Relaxed surfaces of Pd7Te (Fm-3m)

Miller indices refer to the conventional cell with roughly a = 8.0 Å. A slab's termination, or an adsorbate's site, needn't be the most stable one. Unless it was free, the lattice is the bulk crystal's, which may come from another functional.

A (111) slab (14 Pd and 2 Te atoms), relaxed in r2SCAN with the first 8 atoms held:
16
Lattice="5.618 0 0 -2.809 4.8654 0 0 0 21.1607" pbc="T T F"
Pd 0 0 9.434
Pd 2.809 0 9.434
Pd -1.405 2.433 9.434
Pd 1.405 2.433 9.434
Pd 0 1.622 11.727
Te 2.809 1.622 11.727
Pd -1.405 4.054 11.727
Pd 1.405 4.054 11.727
Pd 1.4 0.809 7.146
Pd 4.218 0.809 7.146
Pd 2.809 3.248 7.146
Te 0 3.244 7.193
Pd 1.415 0.817 13.981
Pd 4.203 0.817 13.981
Pd 0 3.244 14.014
Pd 2.809 3.231 13.981

A (111) slab (14 Pd and 2 Te atoms), relaxed in r2SCAN with the first 8 atoms held:
16
Lattice="5.618 0 0 -2.809 4.8654 0 0 0 21.1607" pbc="T T F"
Pd 1.415 0.817 5.929
Pd 4.203 0.817 5.929
Pd 0 3.244 5.897
Pd 2.809 3.231 5.929
Pd 0 1.622 8.184
Te 2.809 1.622 8.184
Pd -1.405 4.054 8.184
Pd 1.405 4.054 8.184
Pd 0 0 10.458
Pd -1.401 2.435 10.508
Pd 1.401 2.435 10.508
Pd 0 4.861 10.508
Te 0 3.244 12.744
Pd 1.397 0.806 12.779
Pd 4.221 0.806 12.779
Pd 2.809 3.252 12.779

A (111) slab with C added as an adsorbate (1 C, 14 Pd and 2 Te atoms), relaxed in r2SCAN with the first 8 atoms held:
17
Lattice="5.618 0 0 -2.809 4.8654 0 0 0 21.1607" pbc="T T F"
Pd 1.4 0.809 5.896
Pd 4.218 0.809 5.896
Te 0 3.244 5.943
Pd 2.809 3.248 5.896
Pd 0 0 8.184
Pd 2.809 0 8.184
Pd -1.405 2.433 8.184
Pd 1.405 2.433 8.184
Te 2.864 1.59 10.399
Pd 0.011 1.652 10.493
Pd 1.384 4.03 10.493
Pd -1.455 4.083 10.607
Pd 3.952 0.962 12.662
Pd -0.209 3.364 12.938
Pd 1.173 0.886 12.964
Pd 2.628 3.407 12.964
C 1.208 2.546 13.823

A (111) slab with C added as an adsorbate (1 C, 14 Pd and 2 Te atoms), relaxed in r2SCAN with the first 8 atoms held:
17
Lattice="5.618 0 0 -2.809 4.8654 0 0 0 21.1607" pbc="T T F"
Pd 1.4 0.809 5.896
Pd 4.218 0.809 5.896
Te 0 3.244 5.943
Pd 2.809 3.248 5.896
Pd 0 0 8.184
Pd 2.809 0 8.184
Pd -1.405 2.433 8.184
Pd 1.405 2.433 8.184
Te 2.784 1.635 10.449
Pd 0.038 1.632 10.528
Pd 1.409 4.021 10.525
Pd -1.409 4.052 10.472
Pd 3.924 0.973 12.658
Pd -0.224 3.369 12.854
Pd 1.124 0.967 12.971
Pd 2.529 3.399 12.965
C -1.612 4.166 13.821

A (111) slab with C added as an adsorbate (1 C, 14 Pd and 2 Te atoms), relaxed in r2SCAN with the first 8 atoms held:
17
Lattice="5.618 0 0 -2.809 4.8654 0 0 0 21.1607" pbc="T T F"
Pd 1.4 0.809 5.896
Pd 4.218 0.809 5.896
Te 0 3.244 5.943
Pd 2.809 3.248 5.896
Pd 0 0 8.184
Pd 2.809 0 8.184
Pd -1.405 2.433 8.184
Pd 1.405 2.433 8.184
Te 2.809 1.621 10.275
Pd 0 1.623 10.582
Pd -1.405 4.054 10.583
Pd 1.405 4.054 10.583
Pd 1.378 0.799 12.932
Pd 4.24 0.799 12.932
Pd 0 3.247 12.864
Pd 2.809 3.279 12.938
C 2.809 1.625 13.797

A (111) slab (14 Pd and 2 Te atoms), relaxed in r2SCAN with the first 8 atoms held:
16
Lattice="5.618 0 0 -2.809 4.8654 0 0 0 21.1607" pbc="T T F"
Pd 1.4 0.809 5.896
Pd 4.218 0.809 5.896
Te 0 3.244 5.943
Pd 2.809 3.248 5.896
Pd 0 0 8.184
Pd 2.809 0 8.184
Pd -1.405 2.433 8.184
Pd 1.405 2.433 8.184
Pd 0.001 1.627 10.452
Pd -1.405 4.052 10.455
Pd 1.397 4.055 10.452
Te 2.801 1.628 10.711
Pd 1.387 0.812 12.795
Pd 4.209 0.815 12.784
Pd -0.01 3.249 12.751
Pd 2.798 3.258 12.796

A (111) slab with O added as an adsorbate (1 O, 14 Pd and 2 Te atoms), relaxed in r2SCAN with the first 8 atoms held:
17
Lattice="5.618 0 0 -2.809 4.8654 0 0 0 21.1607" pbc="T T F"
Pd 1.4 0.809 5.896
Pd 4.218 0.809 5.896
Te 0 3.244 5.943
Pd 2.809 3.248 5.896
Pd 0 0 8.184
Pd 2.809 0 8.184
Pd -1.405 2.433 8.184
Pd 1.405 2.433 8.184
Pd 0.001 1.622 10.466
Pd -1.403 4.054 10.467
Pd 1.404 4.054 10.466
Te 2.809 1.622 10.675
Pd 0 3.244 12.743
Pd 1.447 0.836 12.862
Pd 4.171 0.836 12.859
Pd 2.809 3.195 12.862
O 5.617 0.001 13.922

A (111) slab with O added as an adsorbate (1 O, 14 Pd and 2 Te atoms), relaxed in r2SCAN with the first 8 atoms held:
17
Lattice="5.618 0 0 -2.809 4.8654 0 0 0 21.1607" pbc="T T F"
Pd 1.4 0.809 5.896
Pd 4.218 0.809 5.896
Te 0 3.244 5.943
Pd 2.809 3.248 5.896
Pd 0 0 8.184
Pd 2.809 0 8.184
Pd -1.405 2.433 8.184
Pd 1.405 2.433 8.184
Pd 0 1.615 10.462
Pd -1.387 4.049 10.48
Pd 1.387 4.049 10.48
Te 2.809 1.447 10.58
Pd 2.809 2.975 12.629
Pd 0 3.071 12.793
Pd 1.407 0.511 12.911
Pd 4.211 0.511 12.911
O 0 1.469 13.945

A (111) slab (14 Pd and 2 Te atoms), relaxed in HSE06+D4 with the first 8 atoms held:
16
Lattice="5.618 0 0 -2.809 4.8654 0 0 0 21.1607" pbc="T T F"
Pd 1.4 0.809 5.896
Pd 4.218 0.809 5.896
Te 0 3.244 5.943
Pd 2.809 3.248 5.896
Pd 0 0 8.184
Pd 2.809 0 8.184
Pd -1.405 2.433 8.184
Pd 1.405 2.433 8.184
Pd 0 1.629 10.407
Pd -1.398 4.051 10.407
Pd 1.398 4.051 10.407
Te 2.809 1.622 10.607
Pd 1.411 0.815 12.675
Pd 4.207 0.815 12.675
Pd 0 3.244 12.688
Pd 2.809 3.236 12.675

A (111) slab with C added as an adsorbate (1 C, 14 Pd and 2 Te atoms), relaxed in HSE06+D4 with the first 8 atoms held:
17
Lattice="5.618 0 0 -2.809 4.8654 0 0 0 21.1607" pbc="T T F"
Pd 1.4 0.809 5.896
Pd 4.218 0.809 5.896
Te 0 3.244 5.943
Pd 2.809 3.248 5.896
Pd 0 0 8.184
Pd 2.809 0 8.184
Pd -1.405 2.433 8.184
Pd 1.405 2.433 8.184
Te 2.827 1.609 10.369
Pd 0.212 1.649 10.514
Pd -1.515 3.909 10.453
Pd 1.315 4.16 10.476
Pd 3.971 1.129 12.577
Pd -0.185 3.468 12.797
Pd 1.219 1.055 12.938
Pd 2.558 3.542 12.865
C -1.58 4.247 13.709

A (111) slab with C added as an adsorbate (1 C, 14 Pd and 2 Te atoms), relaxed in HSE06+D4 with the first 8 atoms held:
17
Lattice="5.618 0 0 -2.809 4.8654 0 0 0 21.1607" pbc="T T F"
Pd 1.4 0.809 5.896
Pd 4.218 0.809 5.896
Te 0 3.244 5.943
Pd 2.809 3.248 5.896
Pd 0 0 8.184
Pd 2.809 0 8.184
Pd -1.405 2.433 8.184
Pd 1.405 2.433 8.184
Te 2.926 1.554 10.322
Pd 0.003 1.664 10.444
Pd 1.37 4.03 10.444
Pd -1.471 4.093 10.552
Pd 3.944 0.967 12.587
Pd 1.181 0.876 12.849
Pd -0.195 3.356 12.842
Pd 2.641 3.404 12.849
C 1.228 2.535 13.631

A (111) slab with O added as an adsorbate (1 O, 14 Pd and 2 Te atoms), relaxed in HSE06+D4 with the first 8 atoms held:
17
Lattice="5.618 0 0 -2.809 4.8654 0 0 0 21.1607" pbc="T T F"
Pd 1.4 0.809 5.896
Pd 4.218 0.809 5.896
Te 0 3.244 5.943
Pd 2.809 3.248 5.896
Pd 0 0 8.184
Pd 2.809 0 8.184
Pd -1.405 2.433 8.184
Pd 1.405 2.433 8.184
Pd 0.001 1.626 10.446
Pd -1.4 4.052 10.446
Pd 1.401 4.052 10.446
Te 2.809 1.622 10.49
Pd 0 3.244 12.723
Pd 1.47 0.849 12.761
Pd 4.147 0.849 12.759
Pd 2.809 3.168 12.761
O 5.617 0.001 13.67

A (111) slab (14 Pd and 2 Te atoms), relaxed in RPBE with the first 8 atoms held:
16
Lattice="5.7188 0 0 -2.8594 4.9526 0 0 0 21.284" pbc="T T F"
Pd 0 0 5.903
Pd 2.859 0.012 5.931
Pd 1.44 2.47 5.931
Pd 4.278 2.47 5.931
Pd 0 1.651 8.225
Te 2.859 1.651 8.225
Pd -1.43 4.127 8.225
Pd 1.43 4.127 8.225
Pd 0 3.302 10.533
Pd 1.426 0.823 10.587
Pd 4.293 0.823 10.587
Pd 2.859 3.306 10.587
Te 0 0 12.838
Pd -1.421 2.481 12.895
Pd 1.421 2.481 12.895
Pd 0 4.943 12.895

A (111) slab (14 Pd and 2 Te atoms), relaxed in RPBE with the first 8 atoms held:
16
Lattice="5.7188 0 0 -2.8594 4.9526 0 0 0 21.284" pbc="T T F"
Pd -1.425 2.479 5.898
Pd 1.425 2.479 5.898
Pd 0 4.947 5.898
Te 0 0 5.97
Pd 1.43 0.825 8.225
Pd 4.289 0.825 8.225
Pd 0 3.302 8.225
Pd 2.859 3.302 8.225
Pd 0 1.647 10.535
Pd -1.433 4.129 10.535
Pd 1.433 4.129 10.535
Te 2.859 1.651 10.828
Pd 0 0 12.876
Pd -1.42 2.482 12.923
Pd 1.42 2.482 12.923
Pd 0 4.942 12.923

A (111) slab with H added as an adsorbate (1 H, 14 Pd and 2 Te atoms), relaxed in RPBE with the first 8 atoms held:
17
Lattice="5.7188 0 0 -2.8594 4.9526 0 0 0 21.284" pbc="T T F"
Pd -1.425 2.479 5.898
Pd 1.425 2.479 5.898
Pd 0 4.947 5.898
Te 0 0 5.97
Pd 1.43 0.825 8.225
Pd 4.289 0.825 8.225
Pd 0 3.302 8.225
Pd 2.859 3.302 8.225
Pd -1.439 4.137 10.539
Pd 1.439 4.137 10.539
Pd 0 1.658 10.556
Te 2.859 1.593 10.772
Pd 0 0.04 12.916
Pd 2.859 0.022 12.925
Pd -1.41 2.505 12.928
Pd 1.41 2.505 12.928
H 2.859 3.349 13.67

A (111) slab with H added as an adsorbate (1 H, 14 Pd and 2 Te atoms), relaxed in RPBE with the first 8 atoms held:
17
Lattice="5.7188 0 0 -2.8594 4.9526 0 0 0 21.284" pbc="T T F"
Pd -1.425 2.479 5.898
Pd 1.425 2.479 5.898
Pd 0 4.947 5.898
Te 0 0 5.97
Pd 1.43 0.825 8.225
Pd 4.289 0.825 8.225
Pd 0 3.302 8.225
Pd 2.859 3.302 8.225
Pd 0 1.653 10.543
Pd -1.438 4.134 10.542
Pd 1.438 4.134 10.542
Te 2.859 1.697 10.77
Pd 0 0.03 12.914
Pd 2.859 0.034 12.875
Pd -1.434 2.541 12.96
Pd 1.434 2.541 12.96
H 0 1.641 13.675

A (111) slab with H added as an adsorbate (1 H, 14 Pd and 2 Te atoms), relaxed in RPBE with the first 8 atoms held:
17
Lattice="5.7188 0 0 -2.8594 4.9526 0 0 0 21.284" pbc="T T F"
Pd 0 0 5.903
Pd 2.859 0.012 5.931
Pd 1.44 2.47 5.931
Pd 4.278 2.47 5.931
Pd 0 1.651 8.225
Te 2.859 1.651 8.225
Pd -1.43 4.127 8.225
Pd 1.43 4.127 8.225
Pd 1.426 0.823 10.588
Pd 4.292 0.823 10.588
Pd 0 3.302 10.558
Pd 2.859 3.306 10.588
Te 0 0 12.832
Pd -1.413 2.486 12.923
Pd 1.413 2.486 12.923
Pd 0 4.934 12.923
H 2.859 1.651 13.622

A (111) slab with H added as an adsorbate (1 H, 14 Pd and 2 Te atoms), relaxed in RPBE with the first 8 atoms held:
17
Lattice="5.7188 0 0 -2.8594 4.9526 0 0 0 21.284" pbc="T T F"
Pd -1.425 2.479 5.898
Pd 1.425 2.479 5.898
Pd 0 4.947 5.898
Te 0 0 5.97
Pd 1.43 0.825 8.225
Pd 4.289 0.825 8.225
Pd 0 3.302 8.225
Pd 2.859 3.302 8.225
Pd 0 1.647 10.543
Pd -1.433 4.129 10.543
Pd 1.433 4.129 10.543
Te 2.859 1.651 10.817
Pd 0 0 12.911
Pd -1.417 2.484 12.936
Pd 1.417 2.484 12.936
Pd 0 4.937 12.936
H 0 0 14.454
